Relaxed crystal structures

InAsSe3 (P63mc), relaxed in r2SCAN+rVV10:
{"group": "P6_3mc", "cell": {"a": 3.952, "c": 19.611}, "sites": [["In", "2b", "1/3", "2/3", 0], ["As", "2a", 0, 0, 0.2092], ["Se", "2a", 0, 0, 0.4354], ["Se", "2b", "1/3", "2/3", 0.1286], ["Se", "2b", "1/3", "2/3", 0.7799]]}

InAsSe3 (Pmn21), relaxed in r2SCAN+rVV10:
{"group": "Pmn2_1", "cell": {"a": 3.831, "b": 10.882, "c": 6.526}, "sites": [["In", "2a", 0, 0.0853, 0], ["As", "2a", 0, 0.4205, 0.1439], ["Se", "2a", 0, 0.0683, 0.4078], ["Se", "2a", 0, 0.299, 0.8404], ["Se", "2a", 0, 0.6734, 0.8378]]}

InAsSe3 (R-3m), relaxed in r2SCAN+rVV10:
{"group": "R-3m", "cell": {"a": 3.868, "c": 56.132}, "sites": [["In", "6c", 0, 0, 0.7], ["As", "6c", 0, 0, 0.8026], ["Se", "3a", 0, 0, 0], ["Se", "6c", 0, 0, 0.3913], ["Se", "6c", 0, 0, 0.1107], ["Se", "3b", 0, 0, 0.5]]}

InAsSe3 (Fdd2), relaxed in r2SCAN+rVV10:
{"group": "Fdd2", "cell": {"a": 7.998, "b": 24.013, "c": 10.885}, "sites": [["In", "16b", 0.0112, 0.08, 0], ["As", "16b", 0.0024, 0.2336, 0.0124], ["Se", "16b", 0.0034, 0.2453, 0.2361], ["Se", "16b", 0.0165, 0.4169, 0.244], ["Se", "16b", 0.0225, 0.0832, 0.254]]}

InSbSe3 (Fdd2), relaxed in r2SCAN+rVV10:
{"group": "Fdd2", "cell": {"a": 8.193, "b": 24.06, "c": 11.355}, "sites": [["In", "16b", 0.0026, 0.0806, 0], ["Sb", "16b", 0.0025, 0.2404, 0.0056], ["Se", "16b", 0.0097, 0.2484, 0.2411], ["Se", "16b", 0.0138, 0.4136, 0.2534], ["Se", "16b", 0.0157, 0.0851, 0.2464]]}

InSbSe3 (P21/m), relaxed in r2SCAN+rVV10:
{"group": "P2_1/m", "cell": {"a": 6.919, "b": 3.975, "c": 9.855, "beta": 102.91}, "sites": [["In", "2e", 0.1434, 0.25, 0.1852], ["Sb", "2e", 0.3451, 0.25, 0.8007], ["Se", "2e", 0.5306, 0.25, 0.3488], ["Se", "2e", 0.7673, 0.25, 0.993], ["Se", "2e", 0.9674, 0.25, 0.6584]]}
